Relaxed crystal structures

BiTe2 (C2/m), relaxed in rev-vdW-DF2:
{"group": "C2/m", "cell": {"a": 18.42, "b": 4.424, "c": 13.056, "beta": 128.51}, "sites": [["Bi", "4i", 0.1133, 0, 0.3965], ["Bi", "4i", 0.1991, 0, 0.0903], ["Te", "4i", 0.1512, 0, 0.8276], ["Te", "4i", 0.294, 0, 0.6642], ["Te", "4i", 0.4073, 0, 0.4507], ["Te", "4i", 0.4621, 0, 0.0664]]}
